Relaxed structures from a DFT study of the Σ37 (610)[001] symmetric tilt grain boundary in CsCl-type IrAl

They can include metastable forms and reference structures, such as a clean host or a free molecule. Learned potentials proposed many of the starting structures, and made any amorphous part.

The cleaved cell (60 Al and 60 Ir atoms, net moment 0.5 μB), relaxed in r2SCAN:
120
Lattice="2.9936 0 0 0 18.2094 0 0 0 43.3922" pbc="T T F"
Al 0 7.212 6.298
Ir 1.497 17.522 6.54
Ir 1.497 5.504 7.366
Al 0 15.808 7.53
Ir 1.497 8.487 7.854
Al 0 0.66 7.965
Al 0 3.724 8.34
Ir 1.497 11.349 8.496
Ir 1.497 14.264 8.836
Al 0 6.736 8.987
Ir 1.497 17.198 9.33
Al 0 9.661 9.507
Ir 1.497 1.98 9.612
Al 0 12.579 10.009
Ir 1.497 4.926 10.217
Al 0 15.438 10.472
Ir 1.497 7.904 10.79
Al 0 0.251 10.932
Ir 1.497 10.844 11.349
Al 0 3.186 11.373
Ir 1.497 13.757 11.83
Al 0 6.145 11.916
Ir 1.497 16.702 12.225
Al 0 9.124 12.499
Ir 1.497 1.455 12.664
Al 0 12.066 13.046
Ir 1.497 4.418 13.118
Al 0 14.985 13.501
Ir 1.497 7.38 13.696
Al 0 17.914 13.917
Ir 1.497 10.339 14.273
Al 0 2.684 14.365
Ir 1.497 13.28 14.802
Al 0 5.643 14.872
Ir 1.497 16.191 15.226
Al 0 8.589 15.442
Ir 1.497 0.906 15.615
Ir 1.497 3.941 15.997
Al 0 11.59 16.051
Ir 1.497 6.872 16.644
Al 0 14.498 16.578
Al 0 17.346 16.976
Al 0 2.178 17.23
Ir 1.497 9.772 17.178
Al 0 5.196 17.91
Ir 1.497 12.827 17.867
Ir 1.497 15.667 18.359
Al 0 7.917 18.538
Ir 1.497 0.427 18.564
Ir 1.497 3.404 18.754
Al 0 11.033 18.78
Ir 1.497 6.18 19.838
Al 0 13.933 20.016
Al 0 17.028 20.032
Al 0 1.861 20.062
Ir 1.497 9.361 20.076
Ir 1.497 3.441 21.348
Al 0 11.013 21.39
Ir 1.497 0.404 21.546
Al 0 7.895 21.576
Ir 1.497 15.575 21.595
Al 0 5.281 22.078
Ir 1.497 12.786 22.327
Al 0 2.187 22.868
Ir 1.497 9.757 22.988
Al 0 17.28 23.095
Ir 1.497 6.873 23.499
Al 0 14.509 23.516
Ir 1.497 3.956 24.096
Al 0 11.583 24.111
Ir 1.497 0.896 24.48
Al 0 8.575 24.711
Ir 1.497 16.183 24.899
Al 0 5.656 25.226
Ir 1.497 13.283 25.387
Al 0 2.686 25.699
Ir 1.497 10.334 25.906
Al 0 17.904 26.163
Ir 1.497 7.383 26.483
Al 0 14.985 26.625
Ir 1.497 4.423 26.986
Al 0 12.061 27.113
Ir 1.497 1.448 27.421
Al 0 9.112 27.661
Ir 1.497 16.708 27.906
Al 0 6.145 28.189
Ir 1.497 13.773 28.382
Al 0 3.187 28.666
Ir 1.497 10.833 28.874
Al 0 0.237 29.138
Ir 1.497 7.875 29.404
Al 0 15.496 29.623
Ir 1.497 4.92 29.912
Al 0 12.555 30.115
Ir 1.497 1.963 30.371
Al 0 9.593 30.631
Ir 1.497 17.226 30.857
Al 0 6.634 31.168
Ir 1.497 14.281 31.337
Al 0 3.716 31.647
Ir 1.497 11.335 31.844
Al 0 0.732 32.123
Ir 1.497 8.36 32.324
Al 0 16.033 32.603
Ir 1.497 5.431 32.931
Al 0 13.066 33.101
Ir 1.497 2.454 33.276
Al 0 10.114 33.572
Ir 1.497 17.751 33.882
Al 0 7.133 34.217
Ir 1.497 14.803 34.243
Al 0 4.181 34.64
Ir 1.497 11.922 34.878
Al 0 1.25 35.124
Ir 1.497 8.915 35.185
Al 0 16.522 35.604
Ir 1.497 2.917 36.115
Al 0 13.606 36.114
Al 0 10.466 36.35
Ir 1.497 15.278 37.094

The cleaved cell (60 Al and 60 Ir atoms, net moment 0.4 μB), relaxed in r2SCAN:
120
Lattice="2.9936 0 0 0 18.2094 0 0 0 43.3922" pbc="T T F"
Ir 1.497 8.878 6.481
Al 0 4.041 7.197
Al 0 7.193 7.451
Ir 1.497 14.845 7.507
Al 0 10.141 7.963
Ir 1.497 17.783 7.987
Ir 1.497 2.477 8.329
Al 0 13.122 8.419
Ir 1.497 5.483 8.676
Al 0 16.075 9.005
Ir 1.497 8.405 9.306
Al 0 0.761 9.502
Ir 1.497 11.374 9.68
Al 0 3.684 9.965
Ir 1.497 14.281 10.319
Al 0 6.671 10.444
Ir 1.497 17.227 10.845
Al 0 9.664 10.957
Ir 1.497 1.969 11.282
Al 0 12.561 11.462
Ir 1.497 4.943 11.675
Al 0 15.493 11.994
Ir 1.497 7.913 12.195
Al 0 0.251 12.499
Ir 1.497 10.855 12.739
Al 0 3.212 12.942
Ir 1.497 13.775 13.248
Al 0 6.176 13.397
Ir 1.497 16.714 13.753
Al 0 9.14 13.945
Ir 1.497 1.473 14.215
Al 0 12.069 14.493
Ir 1.497 4.456 14.613
Al 0 14.983 14.986
Ir 1.497 7.411 15.116
Al 0 17.933 15.455
Ir 1.497 10.351 15.716
Al 0 2.724 15.903
Ir 1.497 13.284 16.234
Al 0 5.687 16.372
Ir 1.497 16.197 16.717
Al 0 8.606 16.902
Ir 1.497 0.932 17.133
Ir 1.497 3.989 17.507
Al 0 11.593 17.513
Al 0 14.499 18.046
Ir 1.497 6.907 18.098
Al 0 17.365 18.47
Ir 1.497 9.786 18.644
Al 0 2.223 18.743
Ir 1.497 12.83 19.317
Al 0 5.286 19.494
Ir 1.497 15.676 19.813
Al 0 7.917 20.04
Ir 1.497 0.446 20.057
Ir 1.497 3.456 20.258
Al 0 11.039 20.254
Al 0 13.939 21.474
Al 0 17.036 21.508
Al 0 1.88 21.556
Ir 1.497 6.239 21.578
Ir 1.497 9.379 21.558
Ir 1.497 3.427 22.859
Al 0 11.028 22.871
Ir 1.497 0.395 23.029
Ir 1.497 15.56 23.025
Al 0 7.916 23.08
Al 0 5.26 23.626
Ir 1.497 12.796 23.809
Al 0 2.171 24.365
Ir 1.497 9.773 24.478
Al 0 17.27 24.58
Ir 1.497 6.888 24.998
Al 0 14.531 24.995
Ir 1.497 3.956 25.595
Al 0 11.603 25.601
Ir 1.497 0.891 25.972
Al 0 8.594 26.206
Ir 1.497 16.194 26.403
Al 0 5.659 26.722
Ir 1.497 13.299 26.867
Al 0 2.681 27.197
Ir 1.497 10.348 27.399
Al 0 17.905 27.669
Ir 1.497 7.393 27.975
Al 0 15.001 28.126
Ir 1.497 4.431 28.47
Al 0 12.08 28.604
Ir 1.497 1.449 28.911
Al 0 9.122 29.158
Ir 1.497 16.726 29.434
Al 0 6.155 29.686
Ir 1.497 13.787 29.863
Al 0 3.199 30.155
Ir 1.497 10.839 30.359
Al 0 0.249 30.661
Ir 1.497 7.891 30.922
Al 0 15.521 31.14
Ir 1.497 4.924 31.378
Al 0 12.559 31.607
Ir 1.497 1.984 31.85
Al 0 9.606 32.146
Ir 1.497 17.259 32.424
Al 0 6.646 32.665
Ir 1.497 14.286 32.81
Al 0 3.731 33.156
Ir 1.497 11.33 33.285
Al 0 0.812 33.639
Ir 1.497 8.436 33.945
Al 0 16.003 34.127
Ir 1.497 5.433 34.317
Al 0 13.085 34.578
Ir 1.497 2.514 34.798
Al 0 10.159 35.205
Al 0 7.009 35.44
Ir 1.497 17.793 35.443
Ir 1.497 14.806 35.769
Ir 1.497 11.898 36.101
Al 0 1.413 36.387
Al 0 16.354 36.912
